Relaxed point defects in GaAl3Te6 (P1)

Each is one defect in a periodic cell, named by the atoms that it adds and removes. Nearby atoms may have rearranged, and its site needn't be the most stable one. Unless it was free, the lattice is the bulk crystal's, which may come from another functional.

Be in place of one Al atom (Al14BeGa5Te30, atomic moments summing to 0.6 μB), relaxed in r2SCAN:
50
Lattice="-7.4797 -4.3187 -7.0494 -0.0379 -12.7576 -0.0813 -10.9963 -2.1152 6.7846" pbc="T T T"
Te -11.477 -14.318 -4.509
Te -7.716 -12.284 -4.429
Te -7.782 -7.941 -4.435
Te -11.408 -5.898 -4.434
Te -7.582 -3.843 -4.391
Al -12.82 -16.479 -3.753
Al -8.952 -14.54 -3.657
Al -9.109 -10.104 -3.681
Al -12.652 -8.136 -3.647
Al -5.24 -8.05 -3.58
Be -5.327 -3.706 -3.541
Te -16.417 -18.643 -1.251
Te -12.648 -12.273 -1.232
Te -8.916 -5.808 -1.187
Te -12.592 -16.596 -1.079
Te -16.284 -14.338 -1.055
Te -5.263 -12.253 -1.131
Te -16.229 -10.209 -1.079
Te -1.55 -5.865 -1.061
Te -8.928 -14.313 -0.986
Te -8.859 -10.177 -1.002
Te -12.6 -7.953 -0.973
Te -5.139 -3.775 -1.03
Te -1.475 -10.175 -0.894
Te -5.193 -7.91 -0.891
Te -1.493 -1.553 -0.818
Ga -15.138 -16.651 -0.239
Al -11.504 -14.32 -0.219
Ga -11.417 -10.267 -0.226
Al -15.176 -7.928 -0.159
Al -7.768 -7.894 -0.174
Ga -7.626 -3.817 -0.166
Ga -4.04 -10.239 -0.141
Ga -0.315 -3.856 -0.063
Al -4.074 -1.557 -0.063
Al -0.381 -7.894 -0.048
Te -15.108 -12.265 2.276
Te -11.36 -5.885 2.319
Te -15.191 -16.537 2.41
Te -11.389 -14.388 2.449
Te -7.726 -12.259 2.362
Te -4.001 -5.855 2.408
Te -11.424 -10.003 2.452
Te -7.652 -7.965 2.505
Te -15.082 -7.888 2.486
Te -7.677 -3.611 2.515
Al -12.731 -12.188 3.206
Al -8.907 -10.203 3.322
Al -8.997 -5.774 3.296
Al -12.629 -3.873 3.294

Be in place of one Al atom (Al29BeGa10Te60, charge -1), relaxed in r2SCAN:
100
Lattice="-3.8661 -2.2255 -13.9236 14.7656 0.044 0.1793 3.7314 -14.8287 6.8826" pbc="T T T"
Te 3.207 -5.781 -11.216
Te -0.428 -3.77 -11.201
Te 10.586 -5.761 -11.125
Te 6.957 -3.751 -11.103
Al 1.886 -7.955 -10.453
Al -1.672 -6.012 -10.421
Al 9.261 -7.936 -10.35
Al 5.714 -6 -10.325
Te 5.823 -10.319 -7.883
Te 2.081 -3.797 -7.925
Te 2.072 -12.234 -7.752
Te 13.115 -10.137 -7.818
Te 2.153 -8.108 -7.791
Te -1.596 -5.868 -7.755
Te 9.461 -3.765 -7.839
Te -1.534 -1.72 -7.797
Te 13.163 -14.432 -7.69
Te 5.864 -14.334 -7.744
Te 9.521 -8.073 -7.696
Te 5.792 -5.894 -7.665
Te 5.853 -1.706 -7.705
Te 9.304 -12.221 -7.63
Ga 3.347 -14.525 -7.021
Ga 10.586 -14.447 -6.954
Al -0.484 -12.221 -6.999
Ga -0.394 -8.176 -7.022
Be 6.88 -12.206 -6.887
Ga 6.944 -8.26 -6.949
Al 3.236 -5.834 -6.91
Ga 3.306 -1.773 -6.94
Al 10.597 -5.812 -6.82
Ga 10.685 -1.749 -6.843
Te 3.294 -10.088 -4.481
Te -0.382 -3.726 -4.47
Te 6.961 -16.474 -4.435
Te 14.353 -16.439 -4.37
Te 7.003 -12.209 -4.371
Te 10.682 -10.076 -4.394
Te 6.999 -3.694 -4.382
Te 3.277 -14.244 -4.345
Te 10.644 -14.215 -4.257
Te 6.973 -7.873 -4.268
Te 3.3 -1.481 -4.264
Te 14.364 -7.833 -4.169
Te 3.344 -5.834 -4.238
Te 10.718 -5.82 -4.152
Te 10.684 -1.459 -4.17
Te 14.402 -12.184 -4.145
Al 1.951 -16.395 -3.584
Al 9.323 -16.378 -3.49
Al 5.806 -14.394 -3.491
Al 5.678 -10.075 -3.53
Al 2.106 -8.089 -3.459
Al 1.979 -3.648 -3.493
Al 13.142 -14.425 -3.374
Al 13.031 -9.997 -3.399
Al 9.468 -8.075 -3.38
Al 9.357 -3.629 -3.403
Al 5.813 -1.671 -3.373
Al 13.193 -1.663 -3.283
Te 2.128 -12.248 -1.038
Te 9.525 -12.227 -0.985
Te 5.855 -5.857 -0.967
Te 13.242 -5.842 -0.871
Te 5.85 -14.302 -0.802
Te 5.91 -10.176 -0.839
Te 2.166 -7.942 -0.79
Te 2.244 -3.788 -0.828
Te 13.214 -14.282 -0.701
Te 13.287 -10.144 -0.737
Te 9.549 -7.926 -0.713
Te 9.624 -3.774 -0.739
Te 5.889 -1.537 -0.705
Te 13.265 -1.527 -0.615
Ga 3.374 -10.241 -0.05
Al 3.292 -14.281 -0.031
Ga 7.076 -3.842 0.038
Al 10.646 -14.254 0.074
Ga 10.74 -10.229 0.06
Al 6.987 -7.908 0.055
Ga 14.464 -3.825 0.13
Al 3.322 -1.508 0.053
Al 14.37 -7.884 0.168
Al 10.698 -1.497 0.153
Te 7.082 -12.155 2.498
Te 3.392 -5.797 2.49
Te 3.398 -14.289 2.641
Te 14.432 -12.116 2.586
Te 3.365 -9.945 2.618
Te 10.777 -5.775 2.569
Te 10.779 -14.255 2.74
Te 10.731 -9.907 2.705
Te 7.121 -7.91 2.723
Te 14.49 -7.894 2.83
Al 5.873 -10.155 3.514
Al 9.418 -12.058 3.551
Al 16.785 -12.057 3.575
Al 13.218 -10.129 3.658
Te 5.917 -14.298 5.924
Te 13.284 -14.306 6.006
